Relaxed structures: Fm-3m NdS(100) on Pnma LaYO3(100)

6 cells of NdS(100) on 2 of LaYO3(100), with [001] along [001]; the film is strained by +2.3% and −1.4% in the plane and +0.1% along its normal. The learned potential PET-MAD placed the film on the substrate, for up to three pairs of terminations. DFT then relaxed up to 6 Å on each side of the interface, with the rest of the substrate held and the rest of the film rigid, and the same atoms of each slab alone.

The interface (24 La, 30 Nd, 72 O, 30 S and 24 Y atoms), relaxed in r2SCAN+rVV10:
180
Lattice="5.8676 0 0 0 16.9742 0 0 0 44.8" pbc="T T F"
O 5.118 0.135 6.852
O 5.119 4.106 6.854
O 5.118 8.622 6.852
O 5.119 12.593 6.854
O 2.282 2.12 7.319
O 2.282 10.607 7.319
La 5.817 6.365 7.503
La 5.817 14.852 7.503
Y 3.102 0.098 7.713
Y 3.101 4.144 7.714
Y 3.102 8.585 7.713
Y 3.101 12.631 7.714
La 0.062 2.122 7.806
La 0.062 10.609 7.806
O 3.574 6.364 7.924
O 3.574 14.851 7.924
O 1.266 4.877 8.876
O 1.265 7.856 8.873
O 1.266 13.364 8.876
O 1.265 16.343 8.873
O 4.008 0.545 9.585
O 4.009 3.692 9.585
O 4.008 9.032 9.585
O 4.009 12.179 9.585
O 0.772 2.121 10.263
La 2.799 6.365 10.348
O 0.772 10.609 10.263
La 2.799 14.852 10.348
Y 0.029 0.01 10.667
Y 0.031 4.232 10.668
Y 0.029 8.497 10.667
Y 0.031 12.719 10.668
La 3.021 2.121 11.028
O 5.147 6.366 10.968
La 3.021 10.608 11.028
O 5.147 14.853 10.968
O 1.808 4.83 11.871
O 1.808 7.901 11.871
O 1.808 13.317 11.871
O 1.808 16.388 11.871
O 4.741 0.587 12.552
O 4.741 3.657 12.552
O 4.741 9.074 12.552
O 4.741 12.144 12.552
O 2.17 2.122 13.367
La 0.093 6.365 13.428
O 2.17 10.609 13.367
La 0.093 14.852 13.428
Y 2.934 0 13.73
Y 2.934 4.244 13.73
Y 2.934 8.487 13.73
Y 2.934 12.731 13.73
La 5.774 2.122 14.032
La 5.774 10.609 14.032
O 3.697 6.365 14.094
O 3.697 14.852 14.094
O 1.126 4.83 14.909
O 1.126 7.901 14.909
O 1.126 13.317 14.909
O 1.126 16.388 14.909
O 4.06 0.587 15.589
O 4.06 3.657 15.589
O 4.06 9.074 15.589
O 4.06 12.144 15.589
O 0.764 2.122 16.404
O 0.764 10.609 16.404
La 2.841 6.365 16.466
La 2.841 14.852 16.466
Y 0 0 16.768
Y 0 4.244 16.768
Y 0 8.487 16.768
Y 0 12.731 16.768
La 3.027 2.122 17.07
O 5.104 6.365 17.131
La 3.027 10.609 17.07
O 5.104 14.852 17.131
O 1.808 4.83 17.946
O 1.808 7.901 17.946
O 1.808 13.317 17.946
O 1.808 16.388 17.946
O 4.741 0.587 18.627
O 4.741 3.657 18.627
O 4.741 9.074 18.627
O 4.741 12.144 18.627
O 2.215 10.609 19.419
La 0.078 6.309 19.524
La 0.078 14.909 19.525
O 2.24 2.122 19.616
Y 2.919 8.486 19.783
Y 2.919 12.733 19.783
Y 2.992 0.002 19.852
Y 2.992 4.242 19.852
La 5.841 10.609 19.99
O 3.66 6.387 20.126
O 3.66 14.832 20.126
La 5.749 2.122 20.158
O 0.939 8.046 20.828
O 0.939 13.172 20.828
O 1.222 4.795 21.073
O 1.222 16.424 21.074
O 4.407 0.669 21.582
O 4.407 3.576 21.582
O 3.751 8.983 21.802
O 3.751 12.235 21.802
O 0.414 10.609 22.354
La 2.867 6.511 22.538
La 2.868 14.708 22.538
Y 5.703 8.431 22.69
Y 5.704 12.787 22.689
O 5.133 6.33 22.883
O 5.134 14.888 22.882
La 3.114 2.123 23.048
Y 0.22 4.371 22.979
Y 0.22 16.848 22.979
La 2.563 10.609 23.11
O 0.644 2.123 23.353
O 2.537 4.532 23.688
O 2.539 16.688 23.688
O 1.66 8.184 23.785
O 1.66 13.037 23.785
S 4.016 7.79 25.848
S 3.471 2.125 25.937
Nd 3.439 4.939 25.921
S 0.492 4.967 25.914
S 4.012 13.436 25.851
S 0.49 16.258 25.914
Nd 3.437 16.285 25.922
Nd 0.545 2.125 26.006
Nd 1.075 7.804 26.015
S 1.214 10.612 25.997
Nd 1.073 13.42 26.014
Nd 4.166 10.613 26.297
Nd 3.603 2.127 28.811
Nd 0.691 4.94 28.825
S 3.635 4.952 28.826
Nd 3.811 7.779 28.808
Nd 3.81 13.447 28.809
Nd 0.69 16.287 28.825
S 3.634 16.275 28.827
S 0.662 2.126 28.851
S 0.875 7.776 28.877
Nd 0.954 10.614 28.879
S 0.874 13.451 28.876
S 3.865 10.614 28.956
Nd 0.772 2.127 31.706
S 3.706 2.127 31.706
S 0.772 4.956 31.706
Nd 3.706 4.956 31.706
Nd 0.772 7.785 31.706
S 3.706 7.785 31.706
S 0.772 10.614 31.706
Nd 3.706 10.614 31.706
Nd 0.772 13.444 31.706
S 3.706 13.444 31.706
S 0.772 16.273 31.706
Nd 3.706 16.273 31.706
S 0.77 2.132 34.64
S 3.704 4.961 34.64
S 0.77 7.79 34.64
S 3.704 10.619 34.64
S 0.77 13.448 34.64
S 3.704 16.277 34.64
Nd 3.707 2.132 34.662
Nd 0.773 4.961 34.662
Nd 3.707 7.79 34.662
Nd 0.773 10.619 34.662
Nd 3.707 13.448 34.662
Nd 0.773 16.277 34.662
Nd 0.77 2.134 37.469
Nd 3.704 4.963 37.469
Nd 0.77 7.792 37.469
Nd 3.704 10.621 37.469
Nd 0.77 13.45 37.469
Nd 3.704 16.279 37.469
S 3.704 2.134 37.73
S 0.77 4.963 37.73
S 3.704 7.792 37.73
S 0.77 10.621 37.73
S 3.704 13.45 37.73
S 0.77 16.279 37.73

The strained slab of Fm-3m NdS(100) alone (30 Nd and 30 S atoms), relaxed in r2SCAN+rVV10:
60
Lattice="5.8676 0 0 0 16.9742 0 0 0 25.6" pbc="T T F"
S 3.719 2.132 6.919
S 0.786 4.962 6.919
S 3.719 7.791 6.919
S 0.786 10.62 6.919
S 3.719 13.449 6.918
S 0.786 16.278 6.918
Nd 0.786 2.132 7.259
Nd 3.719 4.962 7.259
Nd 0.786 7.791 7.259
Nd 3.719 10.62 7.259
Nd 0.786 13.449 7.259
Nd 3.719 16.278 7.259
Nd 3.72 2.131 9.889
Nd 0.787 4.96 9.89
Nd 3.72 7.789 9.89
Nd 0.787 10.618 9.889
Nd 3.72 13.447 9.889
Nd 0.786 16.276 9.889
S 0.786 2.131 9.993
S 3.721 4.96 9.993
S 0.786 7.789 9.993
S 3.721 10.618 9.993
S 0.786 13.447 9.993
S 3.72 16.276 9.993
Nd 0.788 2.129 12.801
S 3.721 2.129 12.801
S 0.788 4.958 12.801
Nd 3.721 4.958 12.801
Nd 0.788 7.787 12.801
S 3.721 7.787 12.801
S 0.788 10.616 12.801
Nd 3.721 10.616 12.801
Nd 0.788 13.445 12.801
S 3.721 13.445 12.801
S 0.788 16.274 12.801
Nd 3.721 16.274 12.801
S 0.786 2.134 15.735
S 3.719 4.963 15.735
S 0.786 7.792 15.735
S 3.719 10.621 15.735
S 0.786 13.45 15.735
S 3.719 16.279 15.735
Nd 3.722 2.133 15.757
Nd 0.788 4.962 15.757
Nd 3.722 7.792 15.757
Nd 0.788 10.62 15.757
Nd 3.722 13.45 15.757
Nd 0.788 16.279 15.757
Nd 0.785 2.135 18.563
Nd 3.719 4.965 18.563
Nd 0.785 7.793 18.563
Nd 3.719 10.623 18.563
Nd 0.785 13.452 18.563
Nd 3.719 16.281 18.563
S 3.719 2.136 18.824
S 0.786 4.965 18.824
S 3.719 7.794 18.824
S 0.786 10.623 18.824
S 3.719 13.452 18.824
S 0.786 16.281 18.824
